Relaxed structures from a DFT study of Mg on Cu's site at the 1/2⟨110⟩ edge dislocation in Cu (Fm-3m)

They can include metastable forms and reference structures, such as a clean host or a free molecule. Learned potentials proposed many of the starting structures, and made any amorphous part.

The defect in the dipole's cell (Cu743Mg), relaxed in PBEsol with the first 502 atoms held:
744
Lattice="39.2928 0 0 0.0652 24.6673 2.1821 0 0 8.7284" pbc="T T T"
Cu 12.999 1.242 0.629
Cu 15.63 1.194 0.639
Cu 18.799 7.198 0.646
Cu 26.096 0.787 0.714
Cu 28.706 0.751 0.716
Cu 31.32 0.75 0.717
Cu 33.928 0.782 0.716
Cu 23.487 0.863 0.704
Cu 36.534 0.855 0.705
Cu 20.872 0.974 0.684
Cu 39.145 0.963 0.687
Cu 18.251 1.096 0.66
Cu 4.413 7.314 0.707
Cu 16.393 7.328 0.745
Cu 6.801 7.376 0.841
Cu 14.007 7.36 0.882
Cu 9.194 7.347 0.952
Cu 11.606 7.337 0.968
Cu 11.69 3.262 1.247
Cu 1.09 3.043 1.344
Cu 19.637 3.057 1.338
Cu 3.714 3.163 1.313
Cu 6.355 3.248 1.277
Cu 14.358 3.248 1.267
Cu 17.007 3.177 1.303
Cu 9.016 3.266 1.251
Cu 25.071 9.005 1.345
Cu 27.552 8.967 1.328
Cu 30.038 8.955 1.322
Cu 32.524 8.962 1.328
Cu 35.009 8.998 1.342
Cu 27.433 2.8 1.384
Cu 30.016 2.782 1.385
Cu 32.599 2.797 1.386
Cu 35.184 2.846 1.381
Cu 22.25 2.94 1.364
Cu 24.846 2.852 1.379
Cu 37.776 2.931 1.367
Cu 22.6 9.085 1.366
Cu 37.483 9.075 1.36
Cu 0.648 9.191 1.385
Cu 20.147 9.207 1.397
Cu 17.708 9.346 1.448
Cu 25.18 15.216 1.362
Cu 34.923 15.206 1.37
Cu 22.742 15.31 1.433
Cu 15.269 9.433 1.52
Cu 20.303 15.45 1.482
Cu 17.848 15.568 1.511
Cu 12.832 9.444 1.587
Cu 10.356 5.27 1.825
Cu 13.034 5.269 1.841
Cu 4.961 5.233 1.935
Cu 15.742 5.24 1.909
Cu 7.671 5.276 1.856
Cu 28.846 17.306 1.912
Cu 31.258 17.299 1.918
Cu 21.044 5.02 2.031
Cu 38.989 5.01 2.039
Cu 2.3 5.124 2.001
Cu 18.425 5.138 1.986
Cu 26.448 17.282 2.005
Cu 33.654 17.268 2.021
Cu 28.745 4.833 2.072
Cu 31.298 4.831 2.073
Cu 23.625 4.925 2.056
Cu 26.189 4.862 2.068
Cu 33.853 4.858 2.071
Cu 36.414 4.918 2.061
Cu 28.811 11.034 2.053
Cu 31.277 11.031 2.054
Cu 33.744 11.046 2.075
Cu 23.883 11.112 2.106
Cu 26.346 11.054 2.075
Cu 36.209 11.102 2.103
Cu 21.429 11.22 2.137
Cu 24.061 17.325 2.143
Cu 18.982 11.357 2.171
Cu 16.533 11.468 2.212
Cu 21.652 17.459 2.234
Cu 27.432 23.404 2.246
Cu 30.076 23.39 2.249
Cu 32.718 23.4 2.246
Cu 24.803 23.457 2.235
Cu 35.344 23.451 2.234
Cu 22.181 23.559 2.213
Cu 19.561 23.681 2.189
Cu 16.947 23.789 2.17
Cu 19.193 17.585 2.266
Cu 14.316 1.224 2.814
Cu 16.941 1.15 2.831
Cu 24.998 6.94 2.784
Cu 27.512 6.899 2.781
Cu 30.03 6.886 2.78
Cu 32.547 6.896 2.782
Cu 35.064 6.934 2.784
Cu 22.495 7.017 2.787
Cu 37.572 7.008 2.784
Cu 0.765 7.115 2.794
Cu 20.02 7.13 2.805
Cu 3.209 7.248 2.841
Cu 25.143 13.148 2.826
Cu 27.597 13.119 2.782
Cu 30.048 13.114 2.764
Cu 32.5 13.112 2.784
Cu 34.956 13.138 2.828
Cu 30.013 0.746 2.898
Cu 24.791 0.82 2.893
Cu 27.4 0.765 2.898
Cu 32.625 0.761 2.899
Cu 35.231 0.814 2.894
Cu 22.18 0.915 2.877
Cu 37.838 0.906 2.879
Cu 19.562 1.036 2.854
Cu 17.591 7.269 2.869
Cu 22.69 13.235 2.871
Cu 20.244 13.369 2.907
Cu 17.794 13.494 2.938
Cu 5.608 7.36 2.953
Cu 15.2 7.36 2.996
Cu 20.692 19.578 3.042
Cu 18.099 19.684 3.009
Cu 12.81 7.347 3.118
Cu 7.995 7.365 3.088
Cu 23.334 19.458 3.099
Cu 10.399 7.336 3.155
Cu 26.039 19.384 3.182
Cu 28.735 19.375 3.229
Cu 31.409 19.37 3.226
Cu 34.108 19.375 3.173
Cu 7.683 3.263 3.444
Cu 10.353 3.264 3.428
Cu 13.026 3.259 3.437
Cu 20.946 2.996 3.534
Cu 39.077 2.984 3.539
Cu 2.4 3.104 3.512
Cu 18.324 3.12 3.504
Cu 5.032 3.214 3.477
Cu 15.685 3.222 3.467
Cu 23.833 9.04 3.537
Cu 26.311 8.982 3.518
Cu 28.795 8.958 3.506
Cu 31.281 8.956 3.506
Cu 33.767 8.975 3.517
Cu 36.248 9.031 3.533
Cu 26.4 15.2 3.506
Cu 28.835 15.202 3.456
Cu 31.267 15.197 3.458
Cu 33.703 15.189 3.514
Cu 26.14 2.821 3.565
Cu 28.725 2.787 3.567
Cu 31.308 2.786 3.568
Cu 33.891 2.817 3.567
Cu 23.549 2.892 3.555
Cu 36.479 2.884 3.558
Cu 21.371 9.142 3.562
Cu 38.715 9.129 3.553
Cu 18.926 9.278 3.602
Cu 36.143 15.245 3.589
Cu 23.96 15.253 3.582
Cu 21.523 15.38 3.643
Cu 14.05 9.445 3.74
Cu 16.489 9.4 3.664
Cu 19.077 15.513 3.68
Cu 16.613 15.611 3.704
Cu 22.108 21.536 3.732
Cu 19.487 21.659 3.703
Cu 16.885 21.76 3.683
Cu 24.745 21.429 3.769
Cu 27.402 21.386 3.801
Cu 30.075 21.38 3.811
Cu 32.746 21.379 3.798
Cu 35.399 21.422 3.766
Cu 9.018 5.274 4.016
Cu 11.693 5.269 4.009
Cu 17.093 5.196 4.133
Cu 6.315 5.265 4.074
Cu 14.385 5.262 4.051
Cu 27.644 17.294 4.13
Cu 30.053 17.308 4.084
Cu 32.459 17.282 4.141
Cu 24.909 4.889 4.246
Cu 35.132 4.884 4.25
Cu 22.338 4.968 4.228
Cu 37.699 4.961 4.234
Cu 0.993 5.065 4.204
Cu 19.741 5.077 4.194
Cu 3.622 5.183 4.154
Cu 27.579 11.041 4.244
Cu 30.044 11.031 4.232
Cu 32.511 11.035 4.245
Cu 27.468 4.844 4.253
Cu 30.021 4.828 4.255
Cu 32.575 4.841 4.255
Cu 25.114 11.077 4.273
Cu 34.978 11.068 4.271
Cu 37.438 11.149 4.3
Cu 22.654 11.16 4.304
Cu 20.205 11.288 4.336
Cu 25.255 17.287 4.257
Cu 34.846 17.277 4.274
Cu 15.642 23.831 4.346
Cu 17.758 11.419 4.373
Cu 15.305 11.501 4.418
Cu 22.862 17.388 4.38
Cu 20.428 17.526 4.438
Cu 26.115 23.425 4.424
Cu 28.753 23.394 4.43
Cu 31.399 23.391 4.43
Cu 34.033 23.419 4.424
Cu 23.492 23.503 4.407
Cu 36.653 23.495 4.406
Cu 20.87 23.62 4.383
Cu 18.253 23.739 4.361
Cu 17.949 17.636 4.453
Cu 20.872 0.974 5.048
Cu 18.251 1.096 5.024
Cu 12.999 1.242 4.993
Cu 15.63 1.194 5.003
Cu 26.254 6.915 4.964
Cu 28.771 6.889 4.962
Cu 31.288 6.888 4.963
Cu 33.806 6.911 4.966
Cu 23.744 6.974 4.967
Cu 36.32 6.966 4.966
Cu 21.253 7.069 4.975
Cu 38.819 7.058 4.969
Cu 1.993 7.179 4.992
Cu 18.799 7.198 5.011
Cu 26.37 13.128 4.984
Cu 28.823 13.116 4.951
Cu 31.274 13.112 4.952
Cu 33.728 13.119 4.987
Cu 23.916 13.183 5.031
Cu 36.183 13.174 5.033
Cu 26.096 0.787 5.079
Cu 28.706 0.751 5.08
Cu 31.32 0.75 5.081
Cu 33.928 0.782 5.08
Cu 23.487 0.863 5.068
Cu 36.534 0.855 5.07
Cu 39.145 0.963 5.051
Cu 4.413 7.314 5.071
Cu 16.393 7.328 5.109
Cu 21.467 13.3 5.072
Cu 19.02 13.436 5.105
Cu 16.565 13.54 5.136
Cu 6.801 7.376 5.206
Cu 14.007 7.36 5.246
Cu 22.005 19.517 5.248
Cu 19.391 19.634 5.205
Cu 16.812 19.727 5.182
Cu 9.194 7.347 5.316
Cu 11.606 7.337 5.332
Cu 24.681 19.411 5.322
Cu 35.464 19.403 5.313
Cu 27.392 19.376 5.395
Cu 30.071 19.374 5.415
Cu 32.754 19.367 5.389
Cu 6.355 3.248 5.641
Cu 14.358 3.248 5.632
Cu 9.016 3.266 5.615
Cu 11.69 3.262 5.612
Cu 30.051 15.202 5.632
Cu 27.433 2.8 5.749
Cu 35.184 2.846 5.746
Cu 22.25 2.94 5.728
Cu 24.846 2.852 5.743
Cu 37.776 2.931 5.731
Cu 1.09 3.043 5.708
Cu 19.637 3.057 5.702
Cu 3.714 3.163 5.677
Cu 17.007 3.177 5.668
Cu 25.071 9.005 5.709
Cu 27.552 8.967 5.693
Cu 30.038 8.955 5.686
Cu 32.524 8.962 5.692
Cu 35.009 8.998 5.707
Cu 22.6 9.085 5.73
Cu 37.483 9.075 5.724
Cu 25.18 15.216 5.727
Cu 27.619 15.199 5.657
Cu 32.484 15.189 5.662
Cu 34.923 15.206 5.734
Cu 30.016 2.782 5.75
Cu 32.599 2.797 5.75
Cu 0.648 9.191 5.75
Cu 20.147 9.207 5.761
Cu 17.708 9.346 5.812
Cu 22.742 15.31 5.798
Cu 20.303 15.45 5.846
Cu 15.269 9.433 5.884
Cu 17.848 15.568 5.875
Cu 23.424 21.477 5.933
Cu 20.795 21.598 5.898
Cu 18.184 21.713 5.874
Cu 12.832 9.444 5.951
Cu 26.071 21.399 5.969
Cu 28.737 21.382 5.991
Cu 31.411 21.378 5.99
Cu 34.075 21.391 5.966
Cu 7.671 5.276 6.22
Cu 10.356 5.27 6.189
Cu 13.034 5.268 6.205
Cu 18.425 5.138 6.35
Cu 4.961 5.233 6.299
Cu 15.742 5.24 6.273
Cu 28.846 17.306 6.276
Cu 31.258 17.299 6.282
Cu 28.745 4.833 6.436
Cu 31.298 4.831 6.437
Cu 23.625 4.925 6.421
Cu 26.189 4.862 6.432
Cu 33.853 4.858 6.435
Cu 36.414 4.918 6.425
Cu 21.044 5.02 6.395
Cu 38.989 5.01 6.403
Cu 2.3 5.124 6.365
Cu 28.811 11.034 6.417
Cu 31.277 11.031 6.418
Cu 33.744 11.046 6.439
Cu 26.346 11.054 6.439
Cu 26.448 17.282 6.369
Cu 33.654 17.268 6.385
Cu 23.883 11.112 6.471
Cu 36.209 11.102 6.468
Cu 21.429 11.22 6.501
Cu 18.982 11.357 6.535
Cu 24.061 17.325 6.507
Cu 16.947 23.789 6.534
Cu 16.533 11.468 6.577
Cu 21.652 17.459 6.599
Cu 19.193 17.585 6.631
Cu 27.432 23.404 6.61
Cu 30.076 23.39 6.613
Cu 32.718 23.4 6.61
Cu 24.803 23.457 6.599
Cu 35.344 23.451 6.598
Cu 22.181 23.559 6.577
Cu 19.561 23.681 6.553
Cu 24.998 6.94 7.148
Cu 27.512 6.899 7.145
Cu 30.03 6.886 7.144
Cu 32.547 6.896 7.146
Cu 35.064 6.934 7.148
Cu 37.572 7.008 7.148
Cu 27.597 13.119 7.146
Cu 30.049 13.114 7.128
Cu 32.5 13.112 7.148
Cu 22.18 0.915 7.241
Cu 37.838 0.906 7.243
Cu 19.562 1.036 7.218
Cu 14.316 1.224 7.178
Cu 16.941 1.15 7.195
Cu 22.495 7.017 7.151
Cu 0.765 7.115 7.157
Cu 20.02 7.13 7.168
Cu 3.209 7.248 7.204
Cu 17.591 7.269 7.233
Cu 25.143 13.148 7.19
Cu 34.956 13.138 7.192
Cu 22.69 13.235 7.235
Cu 30.013 0.746 7.262
Cu 24.791 0.82 7.256
Cu 27.4 0.765 7.262
Cu 32.625 0.761 7.263
Cu 35.231 0.814 7.258
Cu 5.608 7.36 7.316
Cu 20.244 13.369 7.271
Cu 17.794 13.494 7.303
Cu 15.2 7.36 7.36
Cu 20.692 19.578 7.406
Cu 18.099 19.684 7.374
Cu 10.399 7.336 7.519
Cu 12.809 7.347 7.482
Cu 7.995 7.365 7.452
Cu 26.039 19.384 7.546
Cu 34.108 19.375 7.537
Cu 23.334 19.458 7.463
Cu 28.735 19.375 7.593
Cu 31.409 19.37 7.59
Cu 5.032 3.214 7.841
Cu 15.685 3.222 7.83
Cu 7.683 3.263 7.808
Cu 10.353 3.264 7.792
Cu 13.026 3.259 7.801
Cu 28.835 15.202 7.82
Cu 31.267 15.197 7.823
Cu 26.14 2.821 7.929
Cu 28.725 2.787 7.931
Cu 31.308 2.786 7.932
Cu 33.891 2.817 7.931
Cu 23.549 2.892 7.919
Cu 36.479 2.884 7.921
Cu 20.946 2.996 7.898
Cu 39.077 2.984 7.902
Cu 2.4 3.104 7.875
Cu 18.324 3.12 7.868
Cu 23.833 9.04 7.901
Cu 26.311 8.982 7.882
Cu 28.795 8.958 7.869
Cu 31.281 8.956 7.869
Cu 33.767 8.975 7.881
Cu 36.248 9.031 7.896
Cu 21.371 9.142 7.926
Cu 38.715 9.129 7.917
Cu 26.4 15.2 7.871
Cu 33.703 15.189 7.878
Cu 23.96 15.253 7.947
Cu 18.926 9.278 7.965
Cu 16.489 9.4 8.028
Cu 36.143 15.245 7.954
Cu 21.523 15.379 8.007
Cu 19.077 15.513 8.045
Cu 16.885 21.76 8.048
Cu 14.05 9.445 8.104
Cu 16.613 15.611 8.069
Cu 24.745 21.429 8.134
Cu 35.399 21.422 8.13
Cu 22.108 21.536 8.097
Cu 19.487 21.659 8.067
Cu 27.402 21.386 8.165
Cu 30.075 21.38 8.176
Cu 32.746 21.379 8.162
Cu 6.315 5.265 8.438
Cu 9.018 5.274 8.38
Cu 11.693 5.269 8.373
Cu 14.385 5.262 8.414
Cu 30.053 17.308 8.448
Cu 3.622 5.183 8.518
Cu 17.093 5.196 8.497
Cu 27.644 17.294 8.494
Cu 32.459 17.282 8.506
Cu 27.468 4.844 8.616
Cu 30.021 4.828 8.618
Cu 32.575 4.841 8.619
Cu 24.909 4.889 8.609
Cu 35.132 4.884 8.613
Cu 22.338 4.968 8.592
Cu 37.699 4.961 8.597
Cu 0.993 5.065 8.568
Cu 19.741 5.077 8.558
Cu 27.579 11.041 8.608
Cu 30.044 11.031 8.596
Cu 32.511 11.035 8.608
Cu 25.114 11.077 8.637
Cu 34.978 11.068 8.635
Cu 25.255 17.287 8.622
Cu 34.846 17.277 8.638
Cu 37.438 11.149 8.663
Cu 22.654 11.16 8.668
Cu 20.205 11.288 8.699
Cu 17.758 11.419 8.737
Cu 22.862 17.388 8.744
Cu 20.87 23.62 8.748
Cu 18.253 23.739 8.725
Cu 15.642 23.831 8.711
Cu 15.305 11.501 8.782
Cu 20.428 17.526 8.803
Cu 17.949 17.636 8.818
Cu 26.115 23.425 8.789
Cu 28.753 23.394 8.795
Cu 31.399 23.391 8.795
Cu 34.033 23.419 8.789
Cu 23.492 23.503 8.771
Cu 36.653 23.495 8.771
Cu 26.254 6.915 9.328
Cu 28.771 6.889 9.326
Cu 31.288 6.888 9.327
Cu 33.806 6.911 9.329
Cu 23.744 6.974 9.331
Cu 36.32 6.966 9.33
Cu 21.253 7.069 9.338
Cu 38.819 7.058 9.332
Cu 26.37 13.128 9.349
Cu 28.823 13.116 9.315
Cu 31.274 13.112 9.317
Cu 1.993 7.179 9.356
Cu 33.728 13.119 9.352
Cu 23.916 13.183 9.396
Cu 36.183 13.174 9.398
Cu 21.467 13.3 9.436
Cu 19.02 13.436 9.47
Cu 16.565 13.54 9.501
Cu 16.812 19.727 9.546
Cu 22.005 19.517 9.613
Cu 19.391 19.634 9.57
Cu 24.681 19.411 9.687
Cu 35.464 19.403 9.677
Cu 27.392 19.376 9.76
Cu 30.071 19.374 9.78
Cu 32.754 19.367 9.753
Cu 27.619 15.199 10.022
Cu 30.051 15.202 9.997
Cu 32.484 15.189 10.027
Cu 18.184 21.713 10.239
Cu 26.071 21.399 10.334
Cu 34.075 21.391 10.331
Cu 23.424 21.477 10.297
Cu 20.795 21.598 10.263
Cu 28.737 21.382 10.356
Cu 31.411 21.378 10.355
Cu 5.089 1.187 0.64
Cu 7.713 1.242 0.627
Cu 10.354 1.254 0.625
Cu 2.47 1.083 0.663
Cu 3.088 9.328 1.431
Cu 37.359 15.303 1.439
Cu 5.526 9.429 1.501
Cu 0.505 15.439 1.485
Cu 2.96 15.559 1.512
Cu 5.436 15.635 1.55
Cu 15.378 15.643 1.531
Cu 12.897 15.678 1.546
Cu 10.4 9.441 1.608
Cu 7.966 9.452 1.575
Cu 7.924 15.674 1.565
Cu 10.412 15.688 1.552
Cu 38.663 11.207 2.131
Cu 6.506 23.862 2.149
Cu 1.817 11.341 2.164
Cu 4.265 11.459 2.206
Cu 36.038 17.319 2.158
Cu 38.449 17.452 2.244
Cu 37.961 23.551 2.214
Cu 1.285 23.671 2.192
Cu 3.899 23.78 2.167
Cu 9.114 23.894 2.154
Cu 11.73 23.896 2.16
Cu 14.34 23.864 2.162
Cu 6.721 11.513 2.259
Cu 9.175 11.53 2.289
Cu 11.626 11.527 2.291
Cu 14.079 11.518 2.259
Cu 1.614 17.576 2.272
Cu 4.097 17.669 2.276
Cu 6.637 17.728 2.275
Cu 14.195 17.732 2.276
Cu 16.702 17.677 2.273
Cu 9.182 17.755 2.278
Cu 11.685 17.756 2.278
Cu 3.779 1.14 2.833
Cu 6.399 1.223 2.813
Cu 9.032 1.253 2.807
Cu 11.677 1.251 2.808
Cu 1.161 1.023 2.857
Cu 37.407 13.225 2.871
Cu 0.558 13.356 2.906
Cu 3.007 13.481 2.937
Cu 5.469 13.566 2.977
Cu 7.938 13.603 3.004
Cu 10.407 13.609 3.007
Cu 12.872 13.602 2.996
Cu 15.336 13.571 2.969
Cu 0.142 19.569 3.041
Cu 2.732 19.675 3.011
Cu 5.304 19.758 2.971
Cu 7.867 19.804 2.966
Cu 10.424 19.817 2.988
Cu 12.977 19.804 2.99
Cu 15.532 19.761 2.994
Cu 36.804 19.451 3.092
Cu 1.869 9.257 3.587
Cu 4.306 9.386 3.645
Cu 38.576 15.37 3.647
Cu 6.747 9.446 3.723
Cu 1.726 15.501 3.682
Cu 4.187 15.597 3.706
Cu 6.679 15.666 3.741
Cu 9.176 15.679 3.735
Cu 11.659 15.683 3.732
Cu 14.139 15.664 3.721
Cu 38.03 21.528 3.732
Cu 1.354 21.649 3.704
Cu 3.958 21.751 3.678
Cu 6.545 21.839 3.651
Cu 14.298 21.828 3.676
Cu 9.127 21.856 3.667
Cu 11.713 21.859 3.674
Cu 9.184 9.444 3.78
Cu 11.617 9.438 3.786
Cu 0.594 11.273 4.329
Cu 5.202 23.828 4.341
Cu 7.81 23.885 4.334
Cu 10.42 23.897 4.338
Cu 13.034 23.883 4.342
Cu 3.037 11.399 4.364
Cu 5.491 11.49 4.412
Cu 37.238 17.383 4.392
Cu 0.379 17.516 4.444
Cu 5.351 17.703 4.417
Cu 7.924 17.745 4.417
Cu 39.271 23.609 4.384
Cu 2.595 23.727 4.36
Cu 7.949 11.521 4.456
Cu 10.404 11.521 4.475
Cu 12.852 11.524 4.461
Cu 2.853 17.624 4.457
Cu 12.941 17.746 4.458
Cu 15.449 17.709 4.456
Cu 10.433 17.755 4.461
Cu 2.468 1.085 5.028
Cu 5.088 1.189 5.004
Cu 7.714 1.244 4.991
Cu 10.355 1.256 4.99
Cu 38.629 13.288 5.071
Cu 1.78 13.421 5.104
Cu 4.228 13.512 5.133
Cu 6.585 19.825 5.131
Cu 6.703 13.574 5.169
Cu 9.181 13.589 5.185
Cu 11.641 13.606 5.187
Cu 14.104 13.592 5.166
Cu 38.127 19.509 5.244
Cu 1.443 19.624 5.203
Cu 4.03 19.714 5.179
Cu 9.136 19.806 5.167
Cu 11.698 19.813 5.169
Cu 14.253 19.787 5.172
Cu 3.088 9.326 5.796
Cu 37.358 15.303 5.803
Cu 0.501 15.438 5.85
Cu 7.84 21.859 5.847
Cu 5.526 9.427 5.865
Cu 7.967 9.45 5.939
Cu 2.951 15.553 5.876
Cu 5.414 15.593 5.888
Cu 7.945 15.633 5.904
Cu 15.379 15.643 5.895
Cu 10.421 15.683 5.916
Cu 12.901 15.677 5.911
Cu 36.716 21.47 5.931
Cu 39.341 21.589 5.898
Cu 2.658 21.703 5.871
Cu 5.248 21.805 5.852
Cu 13.005 21.848 5.855
Cu 15.591 21.8 5.86
Cu 10.42 21.861 5.851
Cu 10.4 9.439 5.973
Cu 38.664 11.208 6.496
Cu 1.818 11.341 6.529
Cu 36.036 17.319 6.522
Cu 3.896 23.785 6.532
Cu 6.506 23.866 6.518
Cu 9.117 23.9 6.519
Cu 11.727 23.895 6.522
Cu 14.339 23.863 6.525
Cu 4.264 11.454 6.571
Cu 6.721 11.51 6.619
Cu 14.078 11.518 6.624
Cu 38.443 17.452 6.608
Cu 1.596 17.575 6.636
Cu 4.068 17.67 6.639
Mg 6.638 17.733 6.643
Cu 14.201 17.732 6.64
Cu 16.704 17.677 6.637
Cu 9.211 17.756 6.642
Cu 11.702 17.756 6.642
Cu 37.962 23.55 6.577
Cu 1.287 23.67 6.553
Cu 9.176 11.524 6.654
Cu 11.626 11.527 6.656
Cu 1.157 1.026 7.223
Cu 3.778 1.141 7.198
Cu 6.399 1.224 7.177
Cu 9.032 1.254 7.172
Cu 11.68 1.254 7.174
Cu 37.408 13.226 7.235
Cu 0.561 13.358 7.271
Cu 3.011 13.484 7.304
Cu 5.469 13.554 7.338
Cu 15.334 13.572 7.334
Cu 7.938 13.589 7.366
Cu 10.403 13.613 7.373
Cu 12.869 13.604 7.362
Cu 0.139 19.569 7.404
Cu 2.72 19.681 7.374
Cu 5.27 19.798 7.366
Cu 7.898 19.85 7.36
Cu 10.435 19.823 7.351
Cu 12.98 19.805 7.352
Cu 15.533 19.761 7.358
Cu 36.804 19.45 7.456
Cu 1.87 9.259 7.952
Cu 4.307 9.387 8.01
Cu 38.578 15.371 8.012
Cu 1.733 15.504 8.048
Cu 6.544 21.838 8.029
Cu 14.299 21.829 8.04
Cu 9.147 21.881 8.038
Cu 11.718 21.863 8.038
Cu 6.747 9.448 8.087
Cu 9.184 9.445 8.145
Cu 4.204 15.611 8.069
Cu 6.68 15.618 8.122
Cu 9.16 15.692 8.097
Cu 11.653 15.687 8.098
Cu 14.138 15.665 8.086
Cu 38.029 21.529 8.096
Cu 1.349 21.652 8.068
Cu 3.937 21.773 8.05
Cu 11.616 9.441 8.151
Cu 0.595 11.274 8.694
Cu 3.041 11.406 8.731
Cu 39.269 23.611 8.749
Cu 2.586 23.736 8.729
Cu 5.201 23.83 8.706
Cu 7.81 23.887 8.7
Cu 10.428 23.907 8.707
Cu 13.036 23.885 8.706
Cu 5.492 11.493 8.778
Cu 7.949 11.524 8.823
Cu 10.4 11.53 8.841
Cu 12.851 11.525 8.825
Cu 37.238 17.383 8.757
Cu 0.378 17.518 8.811
Cu 2.852 17.63 8.82
Cu 12.941 17.748 8.825
Cu 15.449 17.709 8.821
Cu 10.434 17.762 8.824
Cu 5.348 17.704 8.864
Cu 7.926 17.746 8.865
Cu 38.63 13.289 9.435
Cu 1.784 13.424 9.469
Cu 4.24 13.534 9.502
Cu 6.703 13.573 9.547
Cu 14.103 13.592 9.53
Cu 4.007 19.725 9.545
Cu 6.587 19.777 9.511
Cu 9.158 19.819 9.532
Cu 11.705 19.817 9.535
Cu 14.255 19.787 9.537
Cu 9.169 13.612 9.553
Cu 11.636 13.61 9.551
Cu 38.126 19.509 9.61
Cu 1.435 19.627 9.571
Cu 2.651 21.707 10.24
Cu 5.25 21.792 10.21
Cu 7.838 21.845 10.205
Cu 13.008 21.85 10.222
Cu 15.591 21.8 10.225
Cu 10.427 21.866 10.22
Cu 36.715 21.471 10.295
Cu 39.338 21.591 10.264
